Relaxed structures from a DFT study of the aqueous oxidation of the Si-H bond of Si(OSiH3)(SiH3)(OH)-H (a cluster model of silicon with oxygen) by HO2⁻; 3 further explicit waters, multistep oxidation

They can include metastable forms and fragments. Learned potentials proposed many of the starting structures.

The reactants' complex (15 H, 7 O and 3 Si atoms, charge -1, singlet), relaxed in B3LYP-D4 in a continuum of water:
25
pbc="F F F"
O 1.151 -0.197 -0.311
Si 0.373 -1.601 -0.333
Si -0.84 -1.875 -2.339
O -0.708 -1.743 0.924
Si -2.044 -1.105 1.632
H 1.3 -2.755 -0.141
O -0.051 1.833 -1.367
O -1.313 1.794 -0.661
O -0.527 2.849 1.697
O 3.58 0.086 -1.386
O 1.501 1.075 1.979
H 0.438 1.027 -0.979
H -1.923 -0.861 -2.474
H 0.05 -1.733 -3.528
H -1.48 -3.219 -2.429
H -3.071 -0.778 0.611
H -2.593 -2.115 2.569
H -1.702 0.122 2.389
H -1.086 2.232 0.205
H 0.236 2.235 1.866
H -0.128 3.726 1.591
H 2.666 -0.037 -1.001
H 3.447 0.052 -2.344
H 1.385 0.545 1.133
H 1.339 0.445 2.697

The products' complex (15 H, 7 O and 3 Si atoms, charge -1, singlet), relaxed in B3LYP-D4 in a continuum of water:
25
pbc="F F F"
O 0.317 0.791 -0.715
Si 0.606 0.396 0.801
Si -1.369 0.243 2.072
O 1.56 1.511 1.591
Si 2.003 3.088 1.477
H 1.248 -1.725 0.334
O 1.467 -1.012 0.987
O 0.834 -2.805 -0.99
O -1.974 0.044 -1.736
O 1.463 -0.639 -2.608
O -1.937 -2.549 -0.908
H 1.039 -0.047 -1.911
H -2.227 1.454 1.916
H -2.204 -0.928 1.68
H -1.091 0.1 3.531
H 0.811 3.962 1.323
H 2.903 3.304 0.316
H 2.719 3.457 2.721
H -0.152 -2.782 -0.964
H -1.113 0.382 -1.328
H -2.676 0.584 -1.345
H 1.071 -2.143 -1.683
H 0.908 -0.543 -3.396
H -2.013 -1.6 -1.192
H -2.193 -2.543 0.027

An intermediate (15 H, 7 O and 3 Si atoms, charge -1, singlet), relaxed in B3LYP-D4 in a continuum of water:
25
pbc="F F F"
O 0.853 -1.199 0.544
Si 0.358 0.412 0.664
Si 1.17 1.876 -1.015
O 1.632 0.803 1.812
Si 3.209 0.417 1.935
H -0.703 0.79 1.646
O -1.205 0.108 -0.378
O -0.946 -0.232 -1.77
O -2.875 2.242 -0.591
O -0.859 -2.892 -1.045
O -2.944 -1.829 0.386
H 0.321 -1.794 -0.013
H 0.109 2.599 -1.777
H 2.057 2.94 -0.451
H 2.009 1.178 -2.036
H 3.878 0.386 0.603
H 3.898 1.436 2.771
H 3.422 -0.911 2.573
H -0.901 -1.218 -1.734
H -2.253 1.475 -0.507
H -2.354 2.923 -1.042
H -0.926 -3.699 -1.577
H -1.699 -2.81 -0.537
H -2.359 -1.05 0.195
H -2.894 -1.951 1.346
